Computed properties of Fr2AgInCl6 (Fm-3m)

The starting structure is a guess, made by putting other elements into another crystal's structure, with its cell estimated from like compounds, by learned potentials and a fit to DFT's volumes.

Structure relaxed by r2SCAN in our DFT code. Also run on that structure: the hybrid HSE06 (VASP). Relaxed separately: PBEsol (our DFT code).

Computing times, on virtual CPUs of a shared AMD EPYC server
Method | k-points | One run
r2SCAN (our DFT code) | 4×4×4 | 29 s on 1 CPU
PBEsol (our DFT code) | 4×4×4 | 20 s on 1 CPU
r2SCAN+D3(BJ) (our DFT code) | 4×4×4 | 18 s on 1 CPU
HSE06 (VASP) | 2×2×2 | not given
HISS (our DFT code) | 2×2×2 | 54 s on 1 CPU
One run is the wall time to compute the 10-atom cell from scratch, at fixed geometry with those k-points, plus any analysis of its bands, orbitals and charges, which differs between methods.

The crystal is cubic (Fm-3m). Its primitive cell in POSCAR format:
Fr2AgInCl6
1.0
0 5.2899 5.2899
5.2899 0 5.2899
5.2899 5.2899 0
Cl Ag In Fr
6 1 1 2
Direct
0.7406 0.2594 0.2594
0.2594 0.7406 0.7406
0.2594 0.7406 0.2594
0.7406 0.2594 0.7406
0.2594 0.2594 0.7406
0.7406 0.7406 0.2594
0 0 0
0.5 0.5 0.5
0.25 0.25 0.25
0.75 0.75 0.75

In has 6 Cl at 2.55 Å; Ag has 6 Cl at 2.74 Å.

Property | r2SCAN | HSE06 | PBEsol
Band gap (eV) | 1.63 | 2.47 | 0.80
Formation energy (eV/atom) | −1.661 | n/a | −1.421
Volume per atom (Å³) | 29.61 | n/a | 28.39
Mean static permittivity | 8.3 | n/a | n/a
Bulk modulus (GPa) | n/a | n/a | 32
Harmonic-mean electron mass (m_e) | 0.298 | n/a | 0.257

In r2SCAN the gap is direct; the valence edge is mainly Cl p and Ag d; the conduction edge is mainly In s and Ag s. HLE16 in the program VASP disagrees on the harmonic-mean electron mass, giving 0.404 m_e. The hybrid HISS in our DFT code disagrees on the band gap, giving 3.11 eV.

At 0 K, r2SCAN finds no imaginary vibration at the zone centre.